Relaxed point defects in Mg2Pt6B (P4/mmm)

Each is one defect in a periodic cell, named by the atoms that it adds and removes. Nearby atoms may have rearranged, and its site needn't be the most stable one. Unless it was free, the lattice is the bulk crystal's, which may come from another functional.

One interstitial Si atom (B8Mg16Pt48Si), relaxed in r2SCAN with the lattice free:
73
Lattice="-8.3237 -0.0032 -7.9499 -0.0037 -8.2689 7.9515 16.6469 16.5488 15.8972" pbc="T T T"
Pt -6.297 -0.313 -3.977
Mg -4.129 -0.083 -2.138
Pt -6.252 -2.15 -2.045
Pt -1.995 -0.016 0.027
Pt -4.108 -1.885 0.073
B -1.918 2.123 0.051
Pt 1.865 2.223 1.794
Mg -4.219 -4.116 2.046
Mg -0.116 4.165 1.985
Pt -2.103 -2.065 2.079
Mg -0.029 0.001 2.062
Pt 2.078 6.184 2.081
Pt -3.803 -6.186 3.971
Pt -2.107 -4.076 3.974
Pt -0.068 -2.09 3.974
Pt -2.08 -0.001 3.972
Si 2.305 1.903 3.976
Pt -0.086 2.101 3.973
Pt 2.016 4.219 3.972
Pt 4.157 6.177 3.972
Pt 2.128 8.195 3.97
Mg -0.134 -4.096 5.847
Pt -1.988 -6.173 5.909
Pt -2.103 -2.064 5.868
Mg -0.032 0.003 5.883
Mg 4.108 4.156 5.898
Pt 2.077 6.185 5.861
Mg 4.172 8.292 5.858
Pt 1.86 2.235 6.154
Pt 0.091 -6.479 7.671
Pt 1.731 -4.189 7.725
Pt 4.242 1.857 7.734
Pt 2.192 -0.025 7.828
B 6.346 6.105 7.937
Pt 4.215 6.389 7.861
Pt 6.327 8.258 7.923
B 6.404 10.397 7.891
B 2.18 -2.189 7.985
Pt 0.058 -1.885 7.994
Pt 5.848 4.11 8.077
Pt 8.418 10.064 8.222
B 2.284 2.053 8.292
Mg 4.168 0.021 10.033
Pt 6.214 2.061 10.044
Pt 6.223 6.168 10.023
Pt 6.338 10.373 9.984
Mg 8.187 12.45 10.049
Pt 10.395 14.4 9.989
Mg 4.057 4.113 10.058
Mg 8.328 8.185 10.132
Pt 10.377 10.336 10.264
Pt 4.187 2.064 11.922
Pt 6.2 4.124 11.922
Pt 8.297 6.14 11.921
Pt 6.267 8.212 11.92
Pt 8.227 10.363 11.921
Pt 10.331 12.477 11.92
Pt 10.377 10.337 13.579
Mg 8.327 8.187 13.708
Pt 6.214 2.062 13.801
Pt 6.223 6.17 13.821
Mg 12.384 12.385 13.785
Mg 8.205 4.171 13.91
B 10.607 10.328 15.552
Pt 8.383 6.39 15.842
Pt 14.173 12.385 15.77
B 10.504 6.082 15.86
B 14.671 14.38 15.906
Pt 10.516 8.247 16.01
Pt 10.051 4.085 16.132
Pt 12.565 10.132 16.107
Mg 12.513 8.193 18.029
Pt 12.489 6.143 19.872
